Relaxed surfaces of BiAl7AgCu15Ga8Te32 (P1)

Miller indices refer to the conventional cell with roughly a = 12.1 Å, b = 12.1 Å, c = 12.0 Å, alpha = 89.6°, beta = 89.5°, gamma = 90.4°. A slab's termination, or an adsorbate's site, needn't be the most stable one. Unless it was free, the lattice is the bulk crystal's, which may come from another functional.

A (1-10) slab (2 Ag, 14 Al, 2 Bi, 30 Cu, 16 Ga and 64 Te atoms), relaxed in r2SCAN with the first 64 atoms held:
128
Lattice="12.0944 0 0 -0.0509 17.1332 0 0 0 29.749" pbc="T T F"
Te 10.444 8.644 11.431
Cu 3.108 6.388 11.513
Ga 8.954 6.445 11.456
Te 4.575 4.286 11.617
Te 4.435 8.576 11.558
Cu 9.031 10.776 11.615
Te 4.487 12.877 11.628
Ga 9.03 14.982 11.648
Te 10.578 0.055 11.683
Ga 3.012 2.137 11.661
Cu 9.068 2.165 11.67
Te 10.571 4.286 11.676
Te 10.58 12.826 11.718
Cu 2.974 14.973 11.673
Te 4.47 17.084 11.724
Ga 2.874 10.75 11.777
Te 1.841 6.184 13.74
Te 7.558 2.079 13.765
Al 6.055 4.248 13.823
Cu 0.043 4.285 13.815
Te 7.642 6.357 13.814
Ag 5.998 8.566 13.821
Te 1.321 10.52 13.817
Te 7.602 10.809 13.77
Cu 0.046 12.726 13.824
Al 5.99 12.896 13.798
Te 1.453 14.905 13.764
Te 7.516 15.055 13.831
Al -0.036 17.085 13.829
Cu 5.992 17.127 13.797
Te 1.494 2.14 13.851
Bi 11.218 7.232 13.919
Cu 2.858 10.748 15.83
Te 4.519 0.053 15.869
Ga 9.061 2.125 15.948
Te 10.586 12.938 15.918
Ga 2.981 14.982 15.928
Cu 9.028 15 15.928
Cu 3.009 2.151 15.956
Te 4.583 4.204 16.03
Te 10.592 4.317 15.953
Cu 9.073 6.472 16.04
Ga 9 10.834 16.006
Te 4.46 12.78 15.956
Te 10.542 17.091 15.996
Ga 3.083 6.387 16.052
Te 4.421 8.652 16.065
Te 10.454 8.662 16.343
Te 7.404 14.934 17.943
Al 6.011 0.029 18.044
Cu 5.948 12.817 18.049
Cu 0.035 0.021 18.062
Te 1.524 2.13 18.077
Te 7.555 2.183 18.132
Al 0.009 4.274 18.135
Cu 6.039 4.261 18.148
Te 7.5 6.38 18.096
Te 1.511 10.713 18.065
Al -0.019 12.865 18.101
Te 1.477 15.043 18.124
Te 1.492 6.461 18.17
Al 6.014 8.58 18.152
Te 7.504 10.782 18.192
Cu 0.061 8.607 18.27
Te 4.578 4.214 7.081
Te 10.632 8.505 7.077
Te 4.594 12.812 7.122
Te 4.538 8.591 7.24
Te 10.669 17.066 7.162
Te 10.635 4.282 7.343
Te 10.616 12.864 7.336
Te 4.623 0.012 7.363
Cu 9.466 6.476 7.945
Ga 9.548 1.988 8.017
Cu 3.469 2.192 8.012
Ga 3.459 6.304 7.957
Ga 9.511 10.579 7.993
Cu 3.427 10.776 7.967
Ga 3.446 14.865 8.023
Cu 9.478 15.047 8.007
Cu 5.831 4.264 9.327
Cu 11.918 8.66 9.298
Cu 11.918 0.05 9.443
Te 7.38 6.357 9.369
Al 5.979 8.624 9.434
Cu 5.816 12.911 9.388
Te 1.46 2.092 9.525
Al 0.016 4.305 9.508
Te 1.44 10.692 9.515
Al -0.028 12.877 9.523
Te 7.464 14.945 9.515
Al 6.056 0.017 9.556
Te 7.503 2.239 9.606
Te 1.418 6.541 9.562
Te 7.441 10.828 9.563
Te 1.404 15.103 9.613
Te 10.522 0.136 20.059
Ga 9.008 15.051 20.092
Te 10.544 4.245 20.247
Te 4.469 4.36 20.225
Ga 9.108 6.475 20.227
Ga 3.055 10.751 20.23
Te 10.508 12.848 20.212
Te 4.515 12.947 20.2
Te 4.392 17.063 20.165
Ga 3.005 2.133 20.276
Te 4.484 8.513 20.298
Te 10.481 8.743 20.262
Cu 2.834 14.979 20.315
Cu 8.885 2.166 20.391
Cu 2.837 6.489 20.414
Cu 8.788 10.876 20.471
Al 6.663 12.609 21.647
Al 6.604 4.165 21.705
Al 0.515 8.485 21.708
Cu 0.405 12.968 21.749
Ag 6.574 0.096 21.81
Cu 0.437 4.399 21.786
Cu 6.479 8.618 21.798
Te 7.645 6.442 22.409
Te 1.561 10.77 22.399
Te 7.766 14.837 22.402
Te 1.595 2.257 22.488
Te 1.645 14.964 22.562
Te 1.599 6.428 22.674
Bi 11.81 17.073 22.67
Te 7.841 2.258 22.762
Te 7.656 10.593 22.763

A (1-10) slab (2 Ag, 14 Al, 2 Bi, 30 Cu, 16 Ga and 64 Te atoms), relaxed in r2SCAN with the first 64 atoms held:
128
Lattice="12.0944 0 0 -0.0509 17.1332 0 0 0 30.0607" pbc="T T F"
Te 1.841 6.184 11.628
Te 1.494 2.14 11.739
Te 7.558 2.079 11.652
Al 6.055 4.248 11.71
Cu 0.043 4.285 11.703
Te 7.642 6.357 11.701
Ag 5.998 8.566 11.708
Te 1.321 10.52 11.704
Te 7.602 10.809 11.658
Cu 0.046 12.726 11.712
Al 5.99 12.896 11.685
Te 1.453 14.905 11.652
Te 7.516 15.055 11.719
Al -0.036 17.085 11.716
Cu 5.992 17.127 11.684
Bi 11.218 7.232 11.806
Cu 2.858 10.748 13.718
Te 4.519 0.053 13.756
Ga 9.061 2.125 13.836
Cu 3.009 2.151 13.843
Te 10.592 4.317 13.84
Te 4.46 12.78 13.844
Te 10.586 12.938 13.805
Ga 2.981 14.982 13.815
Cu 9.028 15 13.816
Te 4.583 4.204 13.918
Ga 3.083 6.387 13.939
Cu 9.073 6.472 13.928
Ga 9 10.834 13.893
Te 10.542 17.091 13.884
Te 4.421 8.652 13.952
Te 10.454 8.662 14.231
Te 7.404 14.934 15.83
Cu 0.035 0.021 15.95
Al 6.011 0.029 15.932
Cu 5.948 12.817 15.937
Te 1.524 2.13 15.965
Te 7.555 2.183 16.02
Al 0.009 4.274 16.022
Cu 6.039 4.261 16.035
Te 7.5 6.38 15.984
Al 6.014 8.58 16.039
Te 1.511 10.713 15.952
Al -0.019 12.865 15.989
Te 1.477 15.043 16.011
Te 1.492 6.461 16.058
Te 7.504 10.782 16.08
Cu 0.061 8.607 16.158
Te 10.485 0.091 17.919
Ga 8.944 15.026 17.944
Te 4.476 0.023 18.046
Cu 3.098 14.969 18.001
Cu 9.072 2.223 18.102
Te 4.527 4.325 18.115
Ga 9.071 6.429 18.136
Ga 3.002 10.718 18.149
Te 4.565 12.867 18.104
Te 10.621 4.273 18.206
Cu 3.015 6.42 18.161
Te 4.511 8.531 18.212
Te 10.568 8.635 18.17
Cu 9.058 10.745 18.158
Te 10.561 12.867 18.164
Ga 2.914 2.197 18.265
Te 7.715 2.15 7.14
Te 1.52 6.552 7.074
Te 7.585 10.765 7.068
Te 1.571 15.104 7.107
Te 7.458 6.394 7.214
Te 1.619 2.184 7.399
Te 1.564 10.78 7.383
Te 7.609 14.981 7.39
Cu 6.489 4.155 7.967
Cu 0.377 8.598 8.004
Al 6.437 8.703 7.967
Cu 0.417 17.117 8.04
Al 6.59 0.112 8.116
Al 0.597 4.472 8.135
Cu 6.471 12.78 8.051
Al 0.525 13.046 8.118
Cu 2.877 6.241 9.214
Ga 8.989 6.429 9.327
Cu 8.804 10.774 9.327
Cu 8.91 2.082 9.424
Te 10.369 8.698 9.359
Cu 2.75 14.859 9.382
Te 4.549 4.268 9.539
Te 4.354 8.452 9.452
Te 4.459 12.878 9.549
Te 10.577 0.073 9.574
Ga 3.07 2.069 9.582
Te 10.535 4.229 9.595
Te 10.528 12.769 9.639
Ga 9.088 14.975 9.567
Te 4.429 16.972 9.614
Ga 2.906 10.706 9.68
Te 1.655 14.742 20.136
Te 7.557 2.134 20.212
Te 1.463 6.356 20.235
Te 7.511 10.611 20.224
Te 7.54 15.035 20.204
Al 6.081 4.303 20.271
Te 7.528 6.517 20.288
Al 0.008 8.563 20.336
Te 1.481 10.756 20.319
Al 6.098 12.836 20.272
Te 1.44 2.275 20.438
Cu 5.876 8.536 20.428
Cu 11.971 12.803 20.378
Cu 11.916 4.324 20.473
Bi 11.756 16.923 20.615
Ag 5.63 17.123 20.611
Cu 9.533 6.446 21.826
Ga 3.518 6.572 21.82
Cu 3.52 10.677 21.818
Ga 9.578 10.941 21.777
Cu 3.473 2.059 21.9
Ga 3.539 15.106 21.881
Cu 9.379 15.129 21.969
Ga 9.322 2.333 22.136
Te 4.639 4.282 22.463
Te 10.652 8.648 22.515
Te 4.713 12.838 22.496
Te 10.686 13.06 22.6
Te 10.667 4.406 22.715
Te 4.665 8.636 22.698
Te 4.416 0.049 23.055
Te 9.997 0.125 23.244

A (110) slab (2 Ag, 14 Al, 2 Bi, 30 Cu, 16 Ga and 64 Te atoms), relaxed in r2SCAN with the first 64 atoms held:
128
Lattice="12.0944 0 0 0.0306 17.2004 0 0 0 30.8497" pbc="T T F"
Cu 2.919 1.995 11.54
Ga 9.061 2.171 11.455
Te 7.565 4.357 11.511
Te 7.606 12.897 11.543
Cu 9.123 14.98 11.506
Ga 2.965 15.142 11.532
Te 7.693 17.135 11.476
Te 1.572 4.23 11.58
Ga 3.063 6.426 11.578
Cu 9.119 6.435 11.551
Te 7.609 8.53 11.64
Te 1.545 8.616 11.579
Cu 3.059 10.721 11.572
Ga 9.112 10.713 11.598
Te 1.575 12.842 11.596
Te 1.412 17.182 11.765
Te 4.482 2.226 13.637
Te 10.515 2.504 13.628
Te 10.536 14.793 13.638
Al 6.075 4.313 13.712
Cu 0.122 4.432 13.686
Te 10.629 6.444 13.661
Cu 6.094 8.558 13.725
Te 4.57 10.63 13.67
Cu 0.086 12.823 13.704
Al 6.062 12.805 13.697
Te 4.527 14.92 13.706
Ag 6.09 17.183 13.72
Te 4.572 6.486 13.765
Al 0.066 8.59 13.767
Te 10.644 10.757 13.765
Bi 11.279 0.078 15.053
Cu 9.134 2.198 15.817
Te 1.553 4.328 15.831
Te 7.618 8.589 15.797
Te 1.579 12.882 15.816
Ga 9.046 14.815 15.836
Ga 3.144 2.209 15.902
Te 7.561 4.254 15.912
Cu 3.076 6.431 15.876
Ga 9.132 6.406 15.867
Te 1.555 8.522 15.947
Ga 3.083 10.686 15.873
Cu 9.13 10.686 15.855
Te 7.506 12.701 15.925
Cu 3.2 14.871 15.894
Te 7.734 17.172 15.928
Te 1.933 17.098 16.101
Te 10.688 10.672 17.917
Te 10.653 2.107 17.972
Al 0.07 4.289 18.018
Cu 6.1 4.302 18.031
Te 4.588 6.382 17.971
Te 10.682 6.473 18.023
Al 6.091 8.552 17.956
Cu 6.05 12.804 18.042
Al 0.083 12.856 17.994
Te 4.666 14.971 17.995
Te 10.663 15.031 17.996
Cu 0.135 17.17 18
Al 6.146 17.178 18.037
Te 4.644 2.184 18.085
Cu 0.147 8.579 18.126
Te 4.562 10.71 18.075
Te 7.464 4.205 7.079
Te 1.424 8.517 7.089
Te 7.494 12.82 7.08
Te 1.456 17.108 7.06
Te 7.563 17.165 7.208
Te 1.491 4.262 7.27
Te 7.513 8.579 7.273
Te 1.482 12.871 7.274
Cu 8.657 2.163 7.891
Ga 8.614 6.285 7.927
Cu 2.585 6.476 7.929
Ga 2.579 10.587 7.948
Cu 8.641 10.778 7.936
Ga 8.669 14.886 7.941
Cu 2.613 15.075 7.931
Ga 2.549 1.956 7.998
Cu 6.175 4.322 9.304
Cu 0.187 8.637 9.345
Cu 6.232 12.924 9.321
Cu 0.374 0.067 9.409
Te 10.694 2.073 9.389
Al 0.011 4.308 9.426
Te 4.606 6.399 9.436
Te 10.656 10.677 9.449
Te 4.627 14.978 9.447
Al 6.08 17.186 9.371
Te 10.678 6.534 9.498
Al 6.075 8.603 9.462
Te 4.639 10.824 9.527
Al 12.116 12.892 9.456
Te 10.743 15.151 9.494
Te 4.617 2.202 9.556
Te 7.716 8.478 20.045
Te 1.626 0.117 20.129
Ga 9.054 2.119 20.135
Te 7.635 4.349 20.112
Te 1.661 8.718 20.122
Ga 9.171 10.683 20.094
Te 1.614 12.829 20.142
Te 7.703 12.917 20.072
Ga 3.058 15.059 20.123
Te 1.605 4.239 20.157
Cu 9.296 6.408 20.195
Ga 3.06 6.471 20.15
Te 7.681 17.077 20.175
Cu 3.324 2.249 20.344
Cu 9.336 15.049 20.258
Cu 3.29 10.782 20.365
Al 5.482 4 21.551
Al 5.58 12.726 21.569
Al 11.66 17.06 21.629
Cu 11.688 4.36 21.672
Cu 11.711 12.961 21.666
Cu 5.685 17.179 21.676
Ag 5.632 8.626 21.761
Te 10.552 2.143 22.298
Te 4.53 15 22.297
Te 4.409 6.219 22.383
Te 10.507 10.837 22.358
Te 10.437 6.36 22.469
Te 10.543 14.998 22.539
Te 4.481 1.964 22.627
Bi 0.21 8.519 22.671
Te 4.398 10.823 22.698

A (101) slab (2 Ag, 14 Al, 2 Bi, 30 Cu, 16 Ga and 64 Te atoms), relaxed in r2SCAN with the first 63 atoms held:
128
Lattice="12.1487 0 0 0.0575 17.0996 0 0 0 29.685" pbc="T T F"
Cu 12.113 0.001 11.543
Te 10.516 10.557 11.549
Cu 6.171 12.733 11.544
Te 4.752 14.876 11.469
Te 4.552 2.047 11.649
Al 6.092 4.198 11.648
Al 12.139 4.21 11.634
Te 4.531 6.329 11.617
Te 10.571 6.337 11.613
Ga 6.085 8.493 11.604
Te 4.6 10.698 11.618
Ag 12.167 12.748 11.593
Te 10.62 15.031 11.587
Cu 6.133 17.063 11.584
Te 10.593 2.072 11.671
Ga 12.124 8.482 11.723
Te 1.601 0.018 13.517
Ga 3.192 14.95 13.569
Te 7.541 0.03 13.711
Cu 3.046 2.128 13.736
Te 1.547 4.23 13.749
Cu 3.035 6.348 13.735
Te 7.509 12.735 13.735
Ga 9.021 14.91 13.68
Te 7.679 4.184 13.759
Cu 9.113 6.337 13.761
Te 7.586 8.427 13.795
Al 3.067 10.617 13.786
Al 9.091 10.599 13.755
Cu 9.174 2.067 13.876
Te 1.534 8.453 13.864
Te 1.585 12.801 13.857
Ga 12.021 4.092 15.848
Te 4.58 6.402 15.809
Te 10.738 1.861 15.877
Te 4.495 2.089 15.879
Ga 6.094 4.217 15.882
Te 10.626 6.373 15.856
Cu 12.144 8.448 15.924
Cu 6.09 8.484 15.886
Te 4.641 10.616 15.905
Te 10.685 10.568 15.878
Cu 6.065 12.772 15.89
Cu 12.078 12.752 15.924
Te 4.563 14.894 15.902
Al 6.106 17.05 15.893
Te 10.317 14.675 15.962
Bi 0.895 15.708 16.009
Cu 9.153 2.051 17.857
Te 1.565 4.21 17.93
Te 7.63 4.139 18.043
Al 3.058 6.353 17.963
Al 9.078 6.356 17.995
Te 1.476 8.48 18.028
Te 7.53 8.5 18.017
Ga 3.064 10.605 18.037
Ga 9.129 10.623 18.04
Te 1.514 12.784 18.032
Te 7.547 12.77 18.019
Te 7.653 17.065 18.033
Cu 3.14 2.198 18.057
Cu 3.051 14.928 18.079
Cu 8.994 14.882 18.157
Te 4.351 6.309 7.064
Bi 0.328 8.343 7.082
Te 4.379 2.12 7.152
Te 10.489 2.136 7.176
Te 10.49 6.321 7.189
Te 4.498 10.599 7.171
Te 10.581 10.637 7.22
Te 4.559 14.949 7.187
Te 10.578 14.974 7.263
Cu 5.578 0.038 7.869
Cu 11.651 0.043 7.917
Cu 5.544 4.226 7.928
Cu 11.687 4.233 7.923
Al 5.489 8.33 8.005
Ga 5.702 12.758 7.975
Ga 11.778 12.793 7.963
Cu 9.14 10.536 9.345
Ga 3.111 2.169 9.381
Ga 9.192 2.165 9.386
Cu 9.215 6.3 9.403
Cu 3.214 6.372 9.387
Cu 3.195 10.541 9.435
Te 1.744 12.728 9.416
Al 3.099 15.031 9.389
Al 9.094 15.046 9.441
Te 1.482 0.016 9.468
Te 7.52 0.05 9.467
Te 1.54 4.322 9.48
Te 7.572 4.295 9.46
Te 7.644 8.431 9.452
Te 7.751 12.71 9.526
Te 1.677 8.48 9.668
Te 1.704 0.089 18.376
Te 10.629 2.063 20.042
Te 4.659 2.159 20.119
Te 4.652 6.343 20.091
Te 10.651 6.439 20.13
Te 10.606 14.814 20.147
Cu 6.213 4.241 20.222
Te 4.555 10.54 20.221
Te 10.648 10.57 20.209
Te 4.536 14.791 20.167
Ga 6.054 16.923 20.151
Cu 0.133 8.547 20.252
Cu 6.199 8.509 20.253
Al 0.092 12.706 20.311
Al 6.167 12.67 20.307
Ga 12.123 16.928 20.304
Ag 0.258 4.213 20.409
Al 8.603 2.099 21.597
Al 2.6 2.1 21.665
Ga 2.629 6.453 21.732
Ga 8.602 6.519 21.708
Cu 2.494 10.589 21.719
Cu 8.594 10.61 21.715
Cu 8.628 14.838 21.699
Cu 2.568 14.848 21.753
Te 7.502 17.03 22.372
Te 7.504 4.257 22.489
Te 1.368 8.483 22.512
Te 7.4 8.553 22.538
Te 1.403 12.741 22.498
Te 7.48 12.746 22.494
Te 1.474 17.048 22.491
Te 1.696 4.229 22.795

A (011) slab (2 Ag, 14 Al, 2 Bi, 30 Cu, 16 Ga and 64 Te atoms), relaxed in r2SCAN with the first 63 atoms held:
128
Lattice="12.1289 0 0 -0.0882 17.1351 0 0 0 29.631" pbc="T T F"
Ga 12.079 0.022 11.455
Ag -0.01 4.371 11.547
Te 4.527 10.773 11.541
Te 10.54 10.754 11.541
Te 4.45 15.029 11.528
Ga 6.065 0.08 11.583
Te 10.507 2.134 11.591
Te 4.568 2.284 11.568
Cu 6.094 4.358 11.562
Te 4.628 6.469 11.615
Te 10.502 6.596 11.563
Cu 6.018 8.651 11.559
Al 6.05 12.932 11.594
Al 12.055 12.92 11.577
Te 10.45 15.021 11.574
Cu 12.009 8.657 11.735
Te 1.638 17.059 13.399
Te 7.64 0.039 13.722
Cu 3.051 2.153 13.663
Cu 9.007 2.217 13.697
Te 7.553 4.345 13.68
Al 3.036 6.508 13.738
Al 9.004 6.564 13.703
Te 7.44 8.688 13.719
Ga 2.982 10.796 13.711
Ga 9.031 10.818 13.734
Cu 3.049 14.927 13.672
Te 1.548 4.329 13.817
Te 1.44 8.632 13.77
Te 1.423 12.944 13.753
Te 7.547 13.014 13.768
Cu 9.12 15.075 13.826
Te 4.573 10.803 15.839
Cu 11.947 13.09 15.805
Te 4.495 15.049 15.805
Te 10.675 15.292 15.833
Al 6.096 0.081 15.862
Bi 1.017 1.314 15.863
Te 4.513 2.212 15.858
Te 10.385 2.387 15.853
Ga 6.051 4.4 15.867
Ga 11.948 4.534 15.879
Te 4.53 6.571 15.914
Te 10.509 6.72 15.888
Cu 6.018 8.675 15.863
Cu 12.072 8.761 15.858
Te 10.609 10.872 15.866
Cu 6.021 12.949 15.856
Te 1.467 12.928 17.841
Ga 9.072 15.098 17.838
Te 1.485 8.619 17.904
Te 7.572 0.122 18.034
Cu 3.025 2.204 18.036
Cu 9.043 2.244 18.036
Te 1.503 4.374 17.992
Te 7.618 4.389 18.01
Cu 2.989 6.507 17.987
Cu 9.039 6.545 18.012
Te 7.508 8.628 17.959
Al 3.003 10.801 17.965
Al 9.002 10.811 17.969
Te 7.471 12.961 17.996
Ga 3.051 15.021 18.027
Te 4.312 15.09 7.031
Te 4.458 2.178 7.075
Te 10.455 2.157 7.118
Bi 0.261 8.588 7.076
Te 10.366 15.084 7.07
Te 10.453 6.4 7.173
Te 4.344 10.798 7.173
Te 10.458 10.801 7.176
Te 4.416 6.518 7.262
Cu 11.618 4.268 7.832
Cu 5.551 0.034 7.855
Cu 11.612 0.037 7.855
Cu 5.558 4.295 7.873
Ga 11.595 13.049 7.87
Ga 5.491 13.061 7.904
Al 5.518 8.691 8.065
Al 3.159 2.134 9.276
Al 9.137 2.142 9.309
Te 1.541 4.26 9.294
Cu 3.083 15.056 9.305
Cu 9.135 15.109 9.339
Te 1.465 17.118 9.325
Te 7.527 4.301 9.44
Ga 9.017 6.448 9.388
Cu 2.999 10.697 9.421
Cu 9.124 10.851 9.375
Te 7.595 12.949 9.444
Te 7.478 17.128 9.397
Ga 2.998 6.416 9.507
Te 7.616 8.731 9.522
Te 1.529 12.896 9.462
Te 1.487 8.63 9.711
Te 1.534 17.13 18.425
Te 4.65 2.213 20.045
Te 10.681 2.16 20.035
Al 6.033 4.508 20.144
Al 12.069 4.458 20.143
Te 4.453 6.576 20.095
Te 10.545 6.563 20.082
Te 10.552 10.842 20.121
Te 4.524 10.915 20.13
Te 10.505 15.065 20.126
Cu 6.102 0.05 20.186
Ga 0.033 8.717 20.175
Ga 6.068 8.734 20.226
Te 4.594 15.004 20.17
Cu 6.264 12.937 20.29
Cu 12.082 0.017 20.431
Ag 0.422 12.931 20.421
Ga 2.594 2.188 21.611
Ga 8.623 2.177 21.586
Al 8.393 14.889 21.592
Cu 2.486 6.568 21.672
Cu 8.577 6.572 21.657
Cu 2.525 10.839 21.715
Cu 8.544 10.77 21.671
Al 2.487 14.894 21.717
Te 1.395 4.374 22.341
Te 7.487 4.385 22.339
Te 7.441 0.032 22.426
Te 7.387 8.644 22.42
Te 1.34 8.689 22.379
Te 1.483 0.025 22.535
Te 7.38 12.834 22.606
Te 1.584 12.888 22.906
